Relaxed structures: Pm-3m ScAl3(110) on P42/nmc HfO2(100)

3 cells of ScAl3(110) on 4 of HfO2(100), with [1-11] along [010]; the film is strained by +3.1% and +0.9% in the plane and −0.7% along its normal. The learned potential PET-MAD placed the film on the substrate, for up to three pairs of terminations. DFT then relaxed up to 6 Å on each side of the interface, with the rest of the substrate held and the rest of the film rigid, and the same atoms of each slab alone.

The interface (36 Al, 44 Hf, 88 O and 12 Sc atoms), relaxed in r2SCAN+rVV10:
180
Lattice="7.1284 0 0 0 10.3046 0 0 0 44.8" pbc="T T F"
O 1.782 0.911 7.158
O 5.346 0.911 7.158
O 1.781 3.343 7.224
O 5.345 3.343 7.224
O 1.782 6.063 7.158
O 5.346 6.063 7.158
O 1.781 8.495 7.224
O 5.345 8.495 7.224
Hf -0.001 2.046 7.498
Hf 3.564 2.046 7.498
Hf -0.001 7.199 7.498
Hf 3.564 7.199 7.498
Hf 1.782 4.676 8.763
Hf 5.347 4.676 8.763
Hf 1.782 9.829 8.763
Hf 5.347 9.829 8.763
O 0.001 0.693 9.01
O 3.565 0.693 9.01
O 0.001 5.846 9.01
O 3.565 5.846 9.01
O 3.563 3.313 9.057
O 7.128 3.313 9.057
O 3.563 8.465 9.057
O 7.128 8.465 9.057
O 1.781 4.135 10.823
O 5.345 4.135 10.823
O 1.781 9.288 10.823
O 5.345 9.288 10.823
O 1.783 1.568 10.979
O 5.347 1.568 10.979
Hf 0.002 2.522 10.99
Hf 3.566 2.522 10.99
O 1.783 6.72 10.979
O 5.347 6.72 10.979
Hf 0.002 7.675 10.99
Hf 3.566 7.675 10.99
Hf 1.782 0 12.663
Hf 5.346 0 12.663
O 0 1.038 12.663
O 3.564 1.038 12.663
O 0 3.615 12.663
O 3.564 3.615 12.663
Hf 1.782 5.152 12.663
Hf 5.346 5.152 12.663
O 0 6.191 12.663
O 3.564 6.191 12.663
O 0 8.767 12.663
O 3.564 8.767 12.663
O 1.782 1.538 14.445
O 5.346 1.538 14.445
Hf 0 2.576 14.445
Hf 3.564 2.576 14.445
O 1.782 4.114 14.445
O 5.346 4.114 14.445
O 1.782 6.69 14.445
O 5.346 6.69 14.445
Hf 0 7.729 14.445
Hf 3.564 7.729 14.445
O 1.782 9.266 14.445
O 5.346 9.266 14.445
Hf 1.782 0 16.227
Hf 5.346 0 16.227
O 0 1.038 16.227
O 3.564 1.038 16.227
O 0 3.615 16.227
O 3.564 3.615 16.227
Hf 1.782 5.152 16.227
Hf 5.346 5.152 16.227
O 0 6.191 16.227
O 3.564 6.191 16.227
O 0 8.767 16.227
O 3.564 8.767 16.227
O 1.782 1.538 18.009
O 5.346 1.538 18.009
Hf 0 2.576 18.009
Hf 3.564 2.576 18.009
O 1.782 4.114 18.009
O 5.346 4.114 18.009
O 1.782 6.69 18.009
O 5.346 6.69 18.009
Hf 0 7.729 18.009
Hf 3.564 7.729 18.009
O 1.782 9.266 18.009
O 5.346 9.266 18.009
Hf 1.782 0 19.791
Hf 5.346 0 19.791
O 0 1.038 19.791
O 3.564 1.038 19.791
O 0 3.615 19.791
O 3.564 3.615 19.791
Hf 1.782 5.152 19.791
Hf 5.346 5.152 19.791
O 0 6.191 19.791
O 3.564 6.191 19.791
O 0 8.767 19.791
O 3.564 8.767 19.791
O 5.342 6.773 21.368
Hf 3.562 2.601 21.524
Hf 0.008 7.66 21.511
O 1.766 9.281 21.533
O 5.325 1.576 21.621
O 1.728 4.121 21.551
O 5.473 4.152 21.641
O 1.796 6.659 21.637
Hf 3.571 7.72 21.562
O 5.258 9.298 21.608
O 1.829 1.525 21.73
Hf 0.025 2.644 21.677
O 3.525 3.696 23.234
O 0.043 8.781 23.226
O 3.76 6.208 23.34
O 6.996 6.228 23.364
O 3.343 8.793 23.359
Hf 1.698 10.2 23.375
Hf 5.414 10.22 23.377
O 7.081 1.08 23.465
O 0.19 3.705 23.501
Hf 1.829 5.168 23.458
Hf 5.382 4.939 23.565
O 3.626 0.998 23.721
O 1.819 6.756 24.845
Hf 3.477 2.567 25.011
O 5.321 3.513 25.007
Hf 3.708 7.627 24.989
Hf 7.127 7.647 24.987
O 5.358 8.965 24.956
O 2.068 4.025 25.228
O 1.261 9.361 25.241
O 5.33 6.418 25.401
Hf 0.168 2.904 25.489
O 1.81 1.625 25.82
O 6.346 1.259 26.309
Sc 0.83 0.093 26.934
Al 5.011 1.5 27.529
Sc 5.212 6.31 27.527
Sc 2.593 2.919 27.737
Al 0.355 4.7 27.722
Al 2.967 8.122 27.743
Al 0.446 7.388 28.764
Al 5.268 9.017 28.944
Al 2.814 0.357 29.032
Al 5.127 3.856 29.027
Al 2.781 5.604 28.97
Al 0.374 2.188 29.153
Al 5.185 6.475 30.439
Al 0.407 9.874 30.376
Sc 5.156 1.295 30.476
Al 2.779 2.996 30.533
Sc 0.42 4.767 30.529
Sc 2.779 8.148 30.523
Al 5.197 9.013 31.848
Al 2.761 0.434 31.874
Al 0.402 2.132 31.918
Al 5.154 3.885 31.885
Al 2.805 5.588 31.88
Al 0.401 7.331 31.879
Al 5.164 1.295 33.344
Al 0.412 4.73 33.344
Al 2.788 8.165 33.344
Sc 2.788 3.014 33.365
Sc 5.164 6.449 33.365
Sc 0.411 9.884 33.365
Al 2.779 0.442 34.793
Al 0.418 2.154 34.788
Al 5.155 3.877 34.793
Al 2.794 5.589 34.788
Al 0.403 7.311 34.793
Al 5.171 9.024 34.788
Sc 5.164 1.297 36.187
Sc 0.412 4.732 36.187
Sc 2.788 8.166 36.187
Al 2.787 3.013 36.431
Al 5.163 6.448 36.431
Al 0.411 9.883 36.431
Al 2.736 0.48 37.568
Al 0.474 2.115 37.561
Al 5.112 3.915 37.568
Al 2.85 5.55 37.561
Al 0.36 7.349 37.568
Al 5.226 8.985 37.561

The strained slab of Pm-3m ScAl3(110) alone (36 Al and 12 Sc atoms), relaxed in r2SCAN+rVV10:
48
Lattice="7.1284 0 0 0 10.3046 0 0 0 23.04" pbc="T T F"
Al 5.142 1.107 6.543
Sc 2.766 2.825 6.531
Al 0.389 4.542 6.543
Sc 5.142 6.26 6.531
Al 2.766 7.977 6.543
Sc 0.39 9.694 6.531
Al 2.765 0.236 7.899
Al 0.39 1.978 7.898
Al 5.141 3.671 7.899
Al 2.766 5.413 7.898
Al 0.389 7.106 7.899
Al 5.143 8.848 7.898
Sc 5.143 1.106 9.447
Al 2.767 2.823 9.397
Sc 0.391 4.541 9.447
Al 5.143 6.258 9.397
Sc 2.767 7.976 9.447
Al 0.391 9.693 9.397
Al 2.751 0.263 10.804
Al 0.409 1.948 10.803
Al 5.127 3.698 10.804
Al 2.785 5.383 10.803
Al 0.375 7.133 10.804
Al 5.162 8.818 10.803
Al 5.146 1.103 12.273
Sc 2.769 2.823 12.294
Al 0.393 4.538 12.273
Sc 5.145 6.258 12.294
Al 2.769 7.973 12.273
Sc 0.393 9.692 12.294
Al 2.761 0.25 13.722
Al 0.399 1.963 13.718
Al 5.137 3.685 13.722
Al 2.776 5.397 13.718
Al 0.384 7.12 13.722
Al 5.152 8.832 13.718
Sc 5.146 1.105 15.116
Sc 0.393 4.54 15.116
Sc 2.769 7.975 15.116
Al 2.769 2.822 15.361
Al 5.145 6.257 15.361
Al 0.392 9.692 15.361
Al 2.717 0.288 16.498
Al 0.455 1.924 16.491
Al 5.094 3.723 16.498
Al 2.831 5.359 16.491
Al 0.341 7.158 16.498
Al 5.207 8.793 16.491

The interface (36 Al, 44 Hf, 88 O and 12 Sc atoms), relaxed in r2SCAN+rVV10:
180
Lattice="7.1284 0 0 0 10.3046 0 0 0 44.8" pbc="T T F"
O 1.782 0.911 7.289
O 5.346 0.911 7.289
O 1.782 6.063 7.289
O 5.346 6.063 7.289
O 1.781 3.343 7.355
O 5.345 3.343 7.355
O 1.781 8.495 7.355
O 5.345 8.495 7.355
Hf -0.001 2.046 7.629
Hf 3.564 2.046 7.629
Hf -0.001 7.199 7.629
Hf 3.564 7.199 7.629
Hf 1.782 4.676 8.894
Hf 5.347 4.676 8.894
Hf 1.782 9.829 8.894
Hf 5.347 9.829 8.894
O 0.001 0.693 9.141
O 3.565 0.693 9.141
O 0.001 5.846 9.141
O 3.565 5.846 9.141
O 3.563 3.313 9.188
O 7.128 3.313 9.188
O 3.563 8.465 9.188
O 7.128 8.465 9.188
O 1.781 4.135 10.954
O 5.345 4.135 10.954
O 1.781 9.288 10.954
O 5.345 9.288 10.954
O 1.783 1.568 11.11
O 5.347 1.568 11.11
Hf 0.002 2.522 11.121
Hf 3.566 2.522 11.121
O 1.783 6.72 11.11
O 5.347 6.72 11.11
Hf 0.002 7.675 11.121
Hf 3.566 7.675 11.121
Hf 1.782 0 12.794
Hf 5.346 0 12.794
O 0 1.038 12.794
O 3.564 1.038 12.794
O 0 3.615 12.794
O 3.564 3.615 12.794
Hf 1.782 5.152 12.794
Hf 5.346 5.152 12.794
O 0 6.191 12.794
O 3.564 6.191 12.794
O 0 8.767 12.794
O 3.564 8.767 12.794
O 1.782 1.538 14.576
O 5.346 1.538 14.576
Hf 0 2.576 14.576
Hf 3.564 2.576 14.576
O 1.782 4.114 14.576
O 5.346 4.114 14.576
O 1.782 6.69 14.576
O 5.346 6.69 14.576
Hf 0 7.729 14.576
Hf 3.564 7.729 14.576
O 1.782 9.266 14.576
O 5.346 9.266 14.576
Hf 1.782 0 16.358
Hf 5.346 0 16.358
O 0 1.038 16.358
O 3.564 1.038 16.358
O 0 3.615 16.358
O 3.564 3.615 16.358
Hf 1.782 5.152 16.358
Hf 5.346 5.152 16.358
O 0 6.191 16.358
O 3.564 6.191 16.358
O 0 8.767 16.358
O 3.564 8.767 16.358
O 1.782 1.538 18.14
O 5.346 1.538 18.14
Hf 0 2.576 18.14
Hf 3.564 2.576 18.14
O 1.782 4.114 18.14
O 5.346 4.114 18.14
O 1.782 6.69 18.14
O 5.346 6.69 18.14
Hf 0 7.729 18.14
Hf 3.564 7.729 18.14
O 1.782 9.266 18.14
O 5.346 9.266 18.14
Hf 1.782 0 19.922
Hf 5.346 0 19.922
O 0 1.038 19.922
O 3.564 1.038 19.922
O 0 3.615 19.922
O 3.564 3.615 19.922
Hf 1.782 5.152 19.922
Hf 5.346 5.152 19.922
O 0 6.191 19.922
O 3.564 6.191 19.922
O 0 8.767 19.922
O 3.564 8.767 19.922
O 1.775 1.602 21.557
Hf 3.565 2.524 21.649
O 1.778 6.757 21.55
Hf 3.568 7.678 21.648
Hf 7.11 2.588 21.692
O 5.401 4.133 21.68
Hf 7.111 7.737 21.688
O 5.399 9.29 21.681
O 5.355 1.509 21.806
O 1.726 4.121 21.768
O 5.355 6.661 21.793
O 1.724 9.276 21.767
O 3.695 3.584 23.412
O 3.695 8.736 23.405
O 0.186 0.928 23.52
O 3.455 1.021 23.493
O 0.183 6.074 23.482
O 3.459 6.164 23.486
O 6.909 3.549 23.611
Hf 1.853 4.908 23.638
Hf 5.333 5.077 23.598
O 6.916 8.716 23.599
Hf 1.858 10.055 23.639
Hf 5.321 10.232 23.604
O 5.425 1.526 25.026
O 5.442 6.684 24.996
Hf 0.221 2.249 25.133
Hf 3.626 2.444 25.136
O 1.82 3.558 25.113
Hf 0.233 7.412 25.104
Hf 3.634 7.573 25.142
O 1.833 8.715 25.118
O 4.777 4.18 25.522
O 1.911 6.22 25.544
O 4.726 9.343 25.52
O 1.931 1.064 25.569
Al 4.615 4.553 27.297
Al 4.671 9.551 27.319
Al 2.041 0.874 27.416
Al 2.058 6.098 27.415
Al 6.895 7.862 27.813
Al 6.778 2.748 27.852
Al 4.417 1.775 28.576
Al 2.175 8.747 28.676
Al 6.865 5.293 28.785
Sc 2.158 3.562 28.917
Sc 4.425 6.966 28.927
Sc 6.874 0.139 29.037
Al 4.525 4.405 30.307
Al 2.091 6.13 30.339
Al 4.463 9.556 30.334
Al 2.133 0.992 30.36
Al 6.844 7.845 30.428
Al 6.92 2.702 30.453
Sc 4.485 1.835 31.729
Al 6.867 0.127 31.818
Al 2.125 3.57 31.778
Sc 6.867 5.278 31.786
Al 4.487 6.982 31.778
Sc 2.13 8.717 31.755
Al 2.123 0.977 33.252
Al 6.864 2.703 33.255
Al 4.499 4.412 33.252
Al 2.112 6.138 33.255
Al 6.875 7.847 33.252
Al 4.488 9.572 33.255
Sc 6.868 0.124 34.623
Sc 2.115 3.559 34.623
Sc 4.491 6.994 34.623
Al 4.492 1.841 34.684
Al 6.869 5.276 34.684
Al 2.116 8.711 34.684
Al 2.099 0.99 36.179
Al 6.885 2.695 36.177
Al 4.475 4.425 36.179
Al 2.132 6.13 36.177
Al 6.851 7.859 36.179
Al 4.509 9.565 36.177
Al 6.867 0.125 37.526
Sc 4.489 1.842 37.545
Al 2.114 3.56 37.526
Sc 6.865 5.277 37.545
Al 4.491 6.995 37.526
Sc 2.113 8.712 37.545

The strained slab of Pm-3m ScAl3(110) alone (36 Al and 12 Sc atoms), relaxed in r2SCAN+rVV10:
48
Lattice="7.1284 0 0 0 10.3046 0 0 0 23.04" pbc="T T F"
Al 2.219 0.962 6.527
Al 6.884 2.732 6.526
Al 4.596 4.396 6.527
Al 2.131 6.167 6.526
Al 6.972 7.831 6.526
Al 4.508 9.601 6.527
Al 4.552 1.846 7.678
Al 6.928 5.281 7.679
Al 2.176 8.716 7.678
Sc 6.928 0.128 7.91
Sc 2.176 3.563 7.91
Sc 4.552 6.998 7.91
Al 2.19 0.98 9.312
Al 6.913 2.711 9.312
Al 4.567 4.415 9.312
Al 2.161 6.146 9.312
Al 6.943 7.85 9.312
Al 4.537 9.581 9.312
Al 6.928 0.128 10.735
Sc 4.552 1.846 10.731
Al 2.176 3.563 10.735
Sc 6.928 5.28 10.731
Al 4.552 6.998 10.735
Sc 2.176 8.715 10.731
Al 2.182 0.982 12.207
Al 6.923 2.708 12.209
Al 4.558 4.417 12.207
Al 2.171 6.143 12.209
Al 6.934 7.852 12.207
Al 4.547 9.578 12.209
Sc 6.927 0.129 13.577
Al 4.551 1.846 13.639
Sc 2.174 3.564 13.577
Al 6.927 5.281 13.639
Sc 4.55 6.999 13.577
Al 2.175 8.716 13.639
Al 2.157 0.995 15.133
Al 6.944 2.7 15.131
Al 4.534 4.43 15.133
Al 2.191 6.135 15.131
Al 6.91 7.865 15.133
Al 4.567 9.57 15.131
Al 6.926 0.131 16.48
Sc 4.548 1.847 16.5
Al 2.173 3.565 16.48
Sc 6.924 5.282 16.5
Al 4.549 7 16.48
Sc 2.172 8.717 16.5
